Relaxed structures: P-6m2 NbN(10-10) on Fm-3m YSe(100)

2 cells of NbN(10-10) on 1 of YSe(100), with [1-21-3] along [011]; the film is strained by −0.1% and −2.6% in the plane and +0.8% along its normal. The learned potential PET-MAD placed the film on the substrate, for up to three pairs of terminations. DFT then relaxed up to 6 Å on each side of the interface, with the rest of the substrate held and the rest of the film rigid, and the same atoms of each slab alone.

The interface (10 N, 10 Nb, 5 Se and 5 Y atoms), relaxed in r2SCAN+rVV10:
30
Lattice="4.0599 0 0 0 4.0599 0 0 0 40.32" pbc="T T F"
Se 2.03 2.028 7.381
Y 0 4.057 7.778
Y 2.03 2.024 10.355
Se 4.059 4.055 10.5
Y 0 0 13.292
Se 2.03 2.03 13.292
Y 2.055 1.996 16.1
Se 0.028 4.022 16.283
Se 2.127 1.913 18.949
Y 0.137 3.902 19.77
N 1.194 0.693 21.824
N 3.341 2.84 21.825
Nb 3.275 0.759 22.61
Nb 1.26 2.774 22.587
N 0.243 1.763 24.305
N 2.27 3.791 24.305
Nb 2.272 1.762 25.171
Nb 0.242 3.792 25.172
N 1.258 0.746 26.884
N 3.288 2.776 26.884
Nb 3.286 0.747 27.749
Nb 1.256 2.776 27.749
N 0.239 1.763 29.458
N 2.269 3.793 29.458
Nb 2.269 1.763 30.332
Nb 0.239 3.793 30.332
N 1.255 0.748 32.013
N 3.285 2.777 32.013
Nb 3.288 0.752 32.896
Nb 1.258 2.782 32.896

The strained slab of P-6m2 NbN(10-10) alone (10 N and 10 Nb atoms), relaxed in r2SCAN+rVV10:
20
Lattice="4.0599 0 0 0 4.0599 0 0 0 24" pbc="T T F"
N 1.301 0.701 6.512
N 3.331 2.731 6.512
Nb 3.331 0.702 7.128
Nb 1.301 2.732 7.128
N 0.286 1.717 8.893
N 2.316 3.747 8.893
Nb 2.316 1.716 9.753
Nb 0.286 3.746 9.753
N 1.301 0.702 11.476
N 3.331 2.732 11.476
Nb 3.328 0.703 12.341
Nb 1.298 2.733 12.341
N 0.281 1.72 14.05
N 2.311 3.75 14.05
Nb 2.312 1.72 14.924
Nb 0.282 3.75 14.924
N 1.298 0.704 16.605
N 3.328 2.734 16.605
Nb 3.33 0.709 17.488
Nb 1.3 2.739 17.488
